Relaxed surfaces of RbHgLiTe2 (Pnma)

Miller indices refer to the conventional cell with roughly a = 10.9 Å, b = 4.6 Å, c = 12.0 Å. A slab's termination, or an adsorbate's site, needn't be the most stable one. Unless it was free, the lattice is the bulk crystal's, which may come from another functional.

A (001) slab (4 Hg, 4 Li, 4 Rb and 8 Te atoms), relaxed in r2SCAN+rVV10:
20
Lattice="4.6873 0 0 0 11.0527 0 0 0 27.271" pbc="T T F"
Te 3.515 1.526 7.851
Li 3.515 4.265 8.434
Hg 1.172 0.996 9.228
Te 1.172 5.384 9.356
Rb 3.515 8.432 9.678
Rb 3.515 2.831 11.533
Te 1.172 10.759 11.704
Hg 1.172 6.031 12.028
Li 3.515 10.086 13.018
Te 3.515 7.257 13.165
Te 1.172 3.796 14.106
Li 1.172 0.967 14.253
Hg 3.515 5.022 15.243
Te 3.515 0.294 15.567
Rb 1.172 8.221 15.738
Rb 1.172 2.62 17.593
Te 3.515 5.669 17.915
Hg 3.515 10.057 18.043
Li 1.172 6.788 18.837
Te 1.172 9.527 19.421

A (100) slab (4 Hg, 4 Li, 4 Rb and 8 Te atoms), relaxed in r2SCAN+rVV10:
20
Lattice="4.6873 0 0 0 12.1954 0 0 0 26.8267" pbc="T T F"
Rb 3.515 3.959 8.387
Te 1.172 6.604 8.732
Hg 3.515 7.841 9.793
Li 3.515 0.461 9.973
Te 1.172 1.879 10.275
Hg 1.172 4.658 11.099
Te 3.515 10.21 11.162
Li 1.172 11.461 11.678
Te 3.515 5.639 12.332
Rb 1.172 8.266 13.34
Rb 3.515 2.169 13.486
Te 1.172 11.736 14.495
Li 3.515 5.363 15.149
Te 1.172 4.113 15.664
Hg 3.515 10.756 15.728
Te 3.515 7.977 16.552
Li 1.172 6.559 16.854
Hg 1.172 1.743 17.034
Te 3.515 0.506 18.094
Rb 1.172 10.057 18.439

A (201) slab (24 Hg, 24 Li, 24 Rb and 48 Te atoms), relaxed in r2SCAN+rVV10 with the first 56 atoms held:
120
Lattice="9.3745 0 0 0 26.7783 0 0 0 31.001" pbc="T T F"
Te 1.172 17.086 12.644
Te 5.859 17.086 12.644
Li 1.172 19.914 12.773
Li 5.859 19.914 12.773
Rb 1.172 23.591 12.984
Rb 5.859 23.591 12.984
Te 1.172 12.295 13.227
Te 5.859 12.295 13.227
Hg 1.172 4.368 13.335
Hg 5.859 4.368 13.335
Li 3.515 0.153 13.485
Li 8.203 0.153 13.485
Te 1.172 1.614 13.587
Te 5.859 1.614 13.587
Rb 1.172 8.689 13.669
Rb 5.859 8.689 13.669
Te 3.515 5.897 13.881
Te 8.203 5.897 13.881
Hg 1.172 15.081 14.548
Hg 5.859 15.081 14.548
Hg 3.515 11.698 14.737
Hg 8.203 11.698 14.737
Te 1.172 20.881 15.404
Te 5.859 20.881 15.404
Rb 3.515 18.089 15.615
Rb 8.203 18.089 15.615
Te 3.515 25.164 15.697
Te 8.203 25.164 15.697
Li 1.172 26.625 15.799
Li 5.859 26.625 15.799
Hg 3.515 22.41 15.949
Hg 8.203 22.41 15.949
Te 3.515 14.483 16.057
Te 8.203 14.483 16.057
Rb 3.515 3.187 16.301
Rb 8.203 3.187 16.301
Li 3.515 6.864 16.512
Li 8.203 6.864 16.512
Te 3.515 9.693 16.641
Te 8.203 9.693 16.641
Te 1.172 5.977 17.677
Te 5.859 5.977 17.677
Li 1.172 8.806 17.806
Li 5.859 8.806 17.806
Rb 1.172 12.483 18.017
Rb 5.859 12.483 18.017
Te 1.172 1.187 18.261
Te 5.859 1.187 18.261
Hg 1.172 20.038 18.369
Hg 5.859 20.038 18.369
Li 3.515 15.824 18.519
Li 8.203 15.824 18.519
Te 1.172 17.285 18.621
Te 5.859 17.285 18.621
Rb 1.172 24.359 18.703
Rb 5.859 24.359 18.703
Te 1.172 22.993 7.665
Te 5.859 23.003 7.667
Rb 5.859 8.217 8.244
Hg 5.859 15.282 8.547
Te 5.859 12.555 8.571
Hg 1.172 15.415 8.609
Te 3.549 16.866 8.634
Te 8.169 16.866 8.634
Li 3.463 11.425 8.742
Li 8.255 11.425 8.742
Te 1.172 12.701 8.687
Rb 1.172 19.487 8.844
Rb 5.859 19.52 8.844
Hg 3.515 22.31 9.153
Hg 8.204 22.31 9.153
Hg 1.172 24.961 9.628
Hg 5.859 24.968 9.634
Te 1.172 5.222 10.246
Te 5.859 5.266 10.202
Te 3.533 9.491 10.718
Te 8.185 9.491 10.718
Li 1.172 10.881 10.814
Te 3.514 25.807 10.823
Te 8.204 25.807 10.823
Rb 3.522 2.639 10.864
Rb 8.197 2.639 10.864
Hg 3.467 6.716 10.876
Hg 8.251 6.716 10.876
Li 5.859 10.937 10.859
Rb 3.514 14.291 11.386
Rb 8.204 14.291 11.386
Li 3.521 17.867 11.386
Li 8.197 17.867 11.386
Te 3.514 20.796 11.474
Te 8.204 20.796 11.474
Te 3.516 21.54 18.797
Te 8.202 21.54 18.797
Hg 1.172 3.915 19.641
Hg 5.859 3.895 19.61
Hg 3.547 0.671 19.869
Hg 8.171 0.671 19.869
Rb 3.515 6.938 20.423
Rb 8.203 6.938 20.423
Te 1.172 9.748 20.598
Te 5.859 9.748 20.597
Te 3.515 14.019 20.646
Te 8.203 14.019 20.646
Li 1.172 15.266 20.58
Li 5.859 15.26 20.576
Hg 3.515 11.263 20.692
Hg 8.203 11.263 20.692
Te 3.522 3.448 21.174
Te 8.196 3.448 21.174
Rb 3.536 18.924 21.398
Rb 8.182 18.924 21.398
Li 3.516 22.482 21.494
Li 8.202 22.482 21.494
Te 3.495 25.349 21.65
Te 8.223 25.349 21.65
Te 1.172 21.446 22.274
Te 5.859 21.522 22.307
Li 1.172 24.095 22.366
Li 5.859 24.227 22.492
Rb 1.172 1.153 22.782

A (011) slab (12 Hg, 12 Li, 12 Rb and 24 Te atoms), relaxed in r2SCAN+rVV10:
60
Lattice="11.0527 0 0 0 13.0652 0 0 0 28.4298" pbc="T T F"
Rb 3.293 0.048 8.097
Rb 2.234 6.58 8.097
Te 6.962 1.618 8.334
Te 9.617 8.151 8.334
Li 9.677 1.74 8.72
Li 6.902 8.272 8.72
Te 0.288 3.818 9.396
Te 5.239 10.351 9.396
Hg 5.533 3.537 9.701
Hg 11.046 10.069 9.701
Te 5.543 6.223 10.036
Te 11.036 12.755 10.036
Hg 10.237 6.203 10.27
Hg 6.342 12.736 10.27
Te 3.812 1.761 11.141
Te 1.714 8.293 11.141
Li 1.09 2.001 11.269
Li 4.437 8.533 11.269
Rb 8.377 3.236 11.796
Rb 8.202 9.768 11.796
Rb 2.664 4.985 12.319
Rb 2.862 11.518 12.319
Li 6.458 6.396 12.743
Li 10.121 12.928 12.743
Te 7.289 0.004 12.924
Te 9.29 6.536 12.924
Hg 4.894 1.89 13.724
Hg 0.632 8.423 13.724
Te 0.313 2.169 13.897
Te 5.213 8.701 13.897
Te 5.84 4.364 14.532
Te 10.739 10.897 14.532
Hg 10.42 4.642 14.706
Hg 6.159 11.175 14.706
Te 1.763 6.529 15.506
Te 3.763 13.062 15.506
Li 0.931 0.137 15.687
Li 4.595 6.67 15.687
Rb 8.19 1.548 16.111
Rb 8.389 8.08 16.111
Rb 2.85 3.297 16.634
Rb 2.676 9.83 16.634
Li 6.616 4.532 17.161
Li 9.963 11.065 17.161
Te 9.338 4.772 17.289
Te 7.241 11.304 17.289
Hg 4.711 0.329 18.16
Hg 0.816 6.862 18.16
Te 0.017 0.31 18.394
Te 5.51 6.843 18.394
Hg 0.007 2.996 18.729
Hg 5.519 9.529 18.729
Te 5.814 2.714 19.034
Te 10.765 9.247 19.034
Li 4.151 4.793 19.71
Li 1.375 11.325 19.71
Te 1.435 4.915 20.096
Te 4.091 11.447 20.096
Rb 8.819 6.485 20.333
Rb 7.76 13.017 20.333

A (111) slab (12 Hg, 12 Li, 12 Rb and 24 Te atoms), relaxed in r2SCAN+rVV10 with the first 24 atoms held:
60
Lattice="12.0055 0 0 1.83 12.9364 0 0 0 28.6337" pbc="T T F"
Te 2.559 3.558 12.01
Hg 3.766 9.677 12.018
Hg 1.724 6.138 12.548
Te 2.931 12.258 12.556
Rb 10.776 3.539 13
Rb 11.807 9.991 13.046
Li 9.202 6.837 13.458
Hg 6.812 2.649 13.601
Te 8.978 0.464 13.803
Te 8.019 9.383 13.827
Li 2.284 1.533 13.87
Te 3.89 7.71 14.078
Te 11.776 6.666 14.556
Te 4.858 0.975 14.831
Te 7.646 4.993 14.806
Li 13.381 12.843 14.763
Hg 8.854 11.727 15.032
Li 6.464 7.539 15.175
Rb 3.858 4.385 15.588
Rb 4.889 10.837 15.634
Te 0.729 2.118 16.078
Hg 1.936 8.238 16.086
Hg 11.899 4.699 16.616
Te 13.107 10.818 16.624
Te 2.539 1.062 8.206
Hg 5.234 11.638 8.898
Rb 13.503 11.382 8.989
Rb 12.546 4.894 9.112
Te 10.653 1.902 9.571
Te 9.897 10.815 9.679
Li 4.012 2.592 9.909
Li 11.112 8.421 9.908
Te 5.677 9.246 9.9
Hg 8.816 3.905 10.101
Te 1.692 8.005 10.441
Li 1.204 1.413 10.691
Te 9.328 6.503 10.674
Te 6.562 2.407 10.764
Hg 8.935 0.127 10.975
Li 8.227 9.096 11.023
Rb 5.652 5.897 11.506
Rb 7.041 12.214 11.785
Rb 8.625 2.162 16.849
Rb 10.013 8.478 17.127
Li 7.439 5.28 17.611
Hg 4.901 1.312 17.659
Li 0.626 0.027 17.943
Te 9.103 11.969 17.869
Te 6.338 7.873 17.96
Te 1.968 6.371 18.193
Hg 6.85 10.471 18.533
Te 9.989 5.13 18.734
Li 4.554 5.955 18.726
Li 11.654 11.784 18.725
Te 5.769 3.561 18.955
Te 5.012 12.474 19.062
Rb 3.119 9.482 19.522
Rb 2.163 2.994 19.645
Hg 10.432 2.738 19.736
Te 11.297 0.377 20.428

A (010) slab (12 Hg, 12 Li, 12 Rb and 24 Te atoms), relaxed in r2SCAN+rVV10:
60
Lattice="11.0527 0 0 0 12.1954 0 0 0 27.6181" pbc="T T F"
Te 1.336 6.688 7.723
Te 6.863 11.605 7.723
Te 0.28 1.822 7.899
Te 5.806 4.276 7.899
Rb 8.419 8.17 7.974
Rb 2.892 10.124 7.974
Li 4.029 6.304 8.142
Li 9.556 11.989 8.142
Hg 5.322 1.695 8.401
Hg 10.849 4.402 8.401
Te 5.199 7.948 10.117
Te 10.725 10.345 10.117
Li 0.939 0.69 10.295
Rb 8.288 2.24 10.298
Rb 2.762 3.858 10.298
Li 6.466 5.408 10.295
Hg 0.647 7.701 10.251
Hg 6.174 10.592 10.251
Te 3.722 0.421 10.383
Te 9.248 5.677 10.383
Li 4.541 6.724 12.541
Li 10.067 11.569 12.541
Te 1.734 6.53 12.577
Te 7.26 11.763 12.577
Hg 4.903 1.578 12.678
Te 0.291 1.912 12.711
Te 5.818 4.186 12.711
Hg 10.43 4.52 12.678
Rb 8.353 8.306 12.658
Rb 2.827 9.987 12.658
Hg 0.623 7.676 14.94
Te 5.235 8.01 14.907
Te 10.762 10.284 14.907
Hg 6.149 10.617 14.94
Te 3.793 0.432 15.041
Rb 8.226 2.208 14.961
Rb 2.699 3.889 14.961
Te 9.319 5.666 15.041
Li 0.986 0.626 15.077
Li 6.512 5.472 15.077
Te 1.804 6.518 17.235
Te 7.331 11.775 17.235
Li 4.587 6.787 17.323
Rb 8.291 8.338 17.32
Rb 2.764 9.955 17.32
Li 10.113 11.506 17.323
Hg 4.879 1.603 17.368
Hg 10.405 4.494 17.368
Te 0.327 1.851 17.501
Te 5.854 4.247 17.501
Hg 0.204 7.793 19.217
Hg 5.73 10.5 19.217
Li 1.497 0.206 19.476
Li 7.023 5.891 19.476
Rb 8.16 2.072 19.644
Rb 2.634 4.026 19.644
Te 5.247 7.919 19.719
Te 10.773 10.374 19.719
Te 4.19 0.59 19.895
Te 9.716 5.508 19.895

A (012) slab (12 Hg, 12 Li, 12 Rb and 24 Te atoms), relaxed in r2SCAN+rVV10:
60
Lattice="11.0527 0 0 0 15.3821 0 0 0 28.0608" pbc="T T F"
Te 9.477 9.495 7.877
Rb 8.276 12.893 8.087
Li 6.68 9.391 8.363
Te 5.883 6.87 9.186
Hg 8.595 7.535 9.558
Te 5.329 11.413 9.564
Hg 0.224 10.599 9.767
Rb 8.174 3.855 9.94
Te 7.205 0.39 9.959
Li 9.874 0.251 10.374
Te 1.982 8.597 10.432
Rb 2.835 5.096 10.695
Li 4.738 8.979 10.729
Te 10.793 13.094 10.894
Te 0.4 2.263 11.296
Hg 6.324 13.308 11.259
Hg 5.405 1.652 11.707
Li 6.589 6.605 11.888
Rb 8.246 10.176 11.875
Te 9.409 6.598 12.029
Te 3.803 14.901 12.416
Rb 2.896 11.432 12.517
Li 1.055 15.168 12.457
Te 5.854 4.055 12.903
Hg 0.726 8.251 12.886
Hg 10.577 4.086 13.145
Te 5.297 8.544 13.459
Rb 8.382 1.018 13.635
Li 10.087 12.72 13.559
Te 7.315 12.963 13.889
Te 1.789 5.825 14.172
Rb 2.855 2.388 14.425
Li 4.56 6.068 14.501
Te 10.824 10.245 14.602
Hg 5.05 14.702 14.915
Hg 6.252 10.537 15.174
Te 0.328 14.733 15.158
Rb 8.423 7.356 15.544
Li 6.582 3.62 15.604
Te 9.33 3.888 15.645
Te 3.883 12.19 16.031
Rb 2.72 8.613 16.185
Li 1.063 12.184 16.173
Hg 10.932 1.754 16.354
Te 5.926 1.143 16.764
Hg 0.798 5.48 16.802
Te 5.266 5.694 17.167
Li 10.264 9.81 17.332
Rb 8.362 13.692 17.366
Te 7.509 10.191 17.629
Li 4.347 3.155 17.687
Te 1.679 3.016 18.102
Rb 2.648 14.933 18.121
Hg 5.75 8.19 18.294
Te 10.855 7.375 18.496
Hg 3.069 11.253 18.503
Te 0.357 11.918 18.874
Li 1.154 9.397 19.698
Rb 2.75 5.895 19.974
Te 3.951 9.294 20.184
